Relaxed structures: P21/c Pb2O3(100) on P42/mnm SnO2(100)

1 cell of Pb2O3(100) on 3 of SnO2(100), with [010] along [01-1]; the film is strained by +3.9% and −0.7% in the plane and −1.1% along its normal. The learned potential PET-MAD placed the film on the substrate, for up to three pairs of terminations. DFT then relaxed up to 6 Å on each side of the interface, with the rest of the substrate held and the rest of the film rigid, and the same atoms of each slab alone.

The interface (96 O, 32 Pb and 24 Sn atoms), relaxed in r2SCAN+rVV10:
152
Lattice="3.2048 4.7519 0 -6.4097 4.7519 0 0 0 60.48" pbc="T T F"
O -0.001 1.725 7.327
O -3.206 6.477 7.327
O -0.001 6.477 7.327
Sn -1.603 2.321 8.361
Sn -4.808 7.073 8.361
Sn -1.603 7.073 8.361
O -3.205 3.425 9.221
O 0 3.425 9.221
O -3.205 8.177 9.221
O -4.809 5.725 9.879
O -1.604 5.725 9.879
O 1.601 5.725 9.879
Sn -0.001 0.005 10.763
Sn -3.206 4.757 10.763
Sn -0.001 4.757 10.763
O -4.809 3.822 11.671
O -1.604 3.822 11.671
O 1.601 3.822 11.671
O 0 1.451 12.222
O -3.205 6.203 12.222
O 0 6.203 12.222
Sn -1.602 2.376 13.135
Sn 1.602 2.376 13.135
Sn -1.602 7.128 13.135
O -3.205 3.299 14.059
O 0 3.3 14.059
O -3.205 8.052 14.059
O -4.807 5.676 14.588
O -1.602 5.676 14.588
O 1.602 5.676 14.588
Sn 0 0 15.511
Sn -3.205 4.752 15.511
Sn 0 4.752 15.511
O -4.807 3.828 16.435
O -1.602 3.828 16.435
O 1.602 3.828 16.435
O 0 1.452 16.963
O -3.205 6.204 16.963
O 0 6.204 16.963
Sn -1.602 2.376 17.887
Sn 1.602 2.376 17.887
Sn -1.602 7.128 17.887
O -3.205 3.299 18.811
O 0 3.3 18.811
O -3.205 8.052 18.811
O -4.807 5.676 19.34
O -1.602 5.676 19.34
O 1.602 5.676 19.34
Sn 0 0 20.263
Sn -3.205 4.752 20.263
Sn 0 4.752 20.263
O -4.81 3.795 21.144
O -1.603 3.808 21.16
O 1.606 3.829 21.165
O -0.013 6.158 21.745
O 0.029 1.436 21.752
O -3.223 6.175 21.755
Sn -1.584 2.359 22.614
Sn -1.632 7.109 22.623
Sn 1.616 2.455 22.669
O -3.221 3.319 23.409
O -0.012 3.38 23.517
O -3.164 8.17 23.511
O -4.742 5.821 24.165
O 1.553 5.777 24.174
O -1.633 5.775 24.261
Sn -3.222 4.58 24.914
Sn 0.013 0.112 25.061
Sn 0.006 4.757 25.093
O -1.641 3.6 25.708
O 1.676 3.791 25.837
O -4.794 3.962 25.971
O 0.049 1.478 26.617
Pb -4.188 6.659 26.952
O -0.27 5.299 27.171
Pb -0.894 3.212 27.705
O -2.89 3.672 28.406
O 1.127 3.049 28.534
Pb -3.143 9.063 29.012
Pb -0.204 6.436 29.137
O -1.183 1.626 29.293
O -2.318 6.614 29.314
O -0.602 4.499 30.145
Pb -2.795 4.832 30.446
O -4.886 5.4 30.413
Pb 0.609 2.603 30.568
O -3.303 2.825 31.094
O 2.236 3.856 31.102
O -0.247 2.168 32.399
O -2.593 5.658 32.419
Pb 1.215 5.442 32.534
Pb -1.911 7.849 32.573
Pb -4.947 6.516 34.043
Pb -1.665 4.174 34.083
O -3.409 2.688 34.215
O 2.145 3.955 34.193
O -0.446 2.02 35.421
O -2.642 5.97 35.407
Pb 2.336 4.729 36.155
Pb -0.874 7.047 36.173
O -5.111 4.332 36.315
O 0.13 5.012 36.311
O 1.842 2.801 37.177
O -2.527 3.483 37.178
Pb -0.36 3.084 37.339
Pb -3.562 5.52 37.322
O -0.783 1.039 38.075
O -1.793 6.597 38.088
O -0.168 3.861 39.299
O -4.232 5.122 39.278
Pb -2.77 8.397 39.413
Pb 0.513 6.052 39.453
Pb -2.523 4.718 40.922
Pb 0.76 2.376 40.963
O -0.984 0.89 41.094
O -1.84 6.91 41.073
O -0.217 4.172 42.287
O -4.431 4.974 42.301
Pb -1.649 7.683 43.035
Pb 1.551 5.25 43.053
O -2.687 2.535 43.194
O -3.855 7.967 43.191
O -0.103 1.685 44.057
O -2.143 5.755 44.057
Pb -1.137 3.723 44.201
Pb -4.345 6.039 44.218
O -4.768 3.994 44.954
O 0.631 4.799 44.968
O -1.808 3.325 46.158
O -4.154 6.815 46.179
Pb -0.345 6.599 46.293
Pb -3.472 9.006 46.333
Pb -0.098 2.921 47.802
Pb -3.225 5.331 47.842
O -4.969 3.845 47.974
O 0.585 5.112 47.953
O -4.225 7.084 49.242
O -1.954 3.201 49.279
Pb 0.728 5.903 49.897
Pb -2.471 8.22 49.919
O -0.292 0.734 50.011
O -1.471 6.167 50.022
O 0.384 4.02 51.044
O -4.092 4.551 50.955
Pb -1.884 4.215 51.202
Pb -5.103 6.6 51.158
O -2.457 2.124 51.9
O -3.329 7.799 51.902
O 0.438 1.41 52.936
Pb 1.819 4.975 53.026
O -1.749 5.153 53.01
Pb -1.354 7.265 53.122

The strained slab of P21/c Pb2O3(100) alone (48 O and 32 Pb atoms), relaxed in r2SCAN+rVV10:
80
Lattice="3.2048 4.7519 0 -6.4097 4.7519 0 0 0 40.32" pbc="T T F"
Pb -0.666 3.494 7.277
O -5.613 4.626 7.436
O -0.255 5.61 7.358
Pb -3.799 5.838 7.355
O 1.337 2.984 8.46
O -2.754 3.904 8.463
Pb -0.117 6.564 9.151
Pb -3.304 8.945 9.195
O -2.387 6.755 9.299
O -1.101 1.493 9.371
O -0.538 4.599 10.307
O -4.908 5.309 10.337
Pb 0.482 2.566 10.438
Pb -2.727 4.871 10.456
O -3.263 2.82 11.072
O 2.226 3.722 11.109
O -0.238 2.182 12.372
O -2.583 5.672 12.393
Pb 1.225 5.456 12.507
Pb -1.902 7.863 12.547
Pb -4.938 6.53 14.016
Pb -1.655 4.188 14.057
O -3.399 2.702 14.188
O 2.155 3.969 14.167
O -0.436 2.034 15.395
O -2.632 5.983 15.381
Pb 2.346 4.743 16.129
Pb -0.864 7.061 16.146
O -5.101 4.346 16.288
O 0.14 5.026 16.285
O 1.851 2.814 17.151
O -2.518 3.496 17.151
Pb -0.35 3.098 17.312
Pb -3.552 5.534 17.295
O -0.773 1.053 18.048
O -1.784 6.611 18.062
O -0.159 3.874 19.273
O -4.223 5.136 19.252
Pb 0.523 6.066 19.427
Pb -2.76 8.411 19.387
Pb 0.769 2.39 20.936
Pb -2.513 4.732 20.896
O -1.83 6.924 21.047
O -0.975 0.904 21.068
O -0.207 4.186 22.26
O -4.421 4.988 22.275
Pb 1.56 5.264 23.026
Pb -1.639 7.697 23.008
O -2.677 2.549 23.168
O -3.845 7.98 23.165
O -0.093 1.699 24.031
O -2.133 5.769 24.03
Pb -1.127 3.737 24.175
Pb -4.335 6.053 24.192
O -4.758 4.008 24.928
O 0.641 4.813 24.942
O -1.798 3.339 26.132
O -4.144 6.829 26.152
Pb -0.336 6.613 26.267
Pb -3.462 9.02 26.306
Pb -0.089 2.935 27.776
Pb -3.216 5.344 27.816
O -4.96 3.858 27.948
O 0.594 5.126 27.926
O -4.215 7.098 29.216
O -1.944 3.215 29.253
Pb 0.738 5.917 29.871
Pb -2.461 8.234 29.892
O -0.282 0.748 29.984
O -1.461 6.181 29.995
O -4.082 4.565 30.929
O 0.394 4.034 31.017
Pb -5.093 6.614 31.131
Pb -1.874 4.229 31.176
O -2.447 2.138 31.874
O -3.319 7.813 31.876
O 0.447 1.424 32.91
Pb 1.828 4.989 32.999
O -1.739 5.167 32.984
Pb -1.344 7.279 33.096
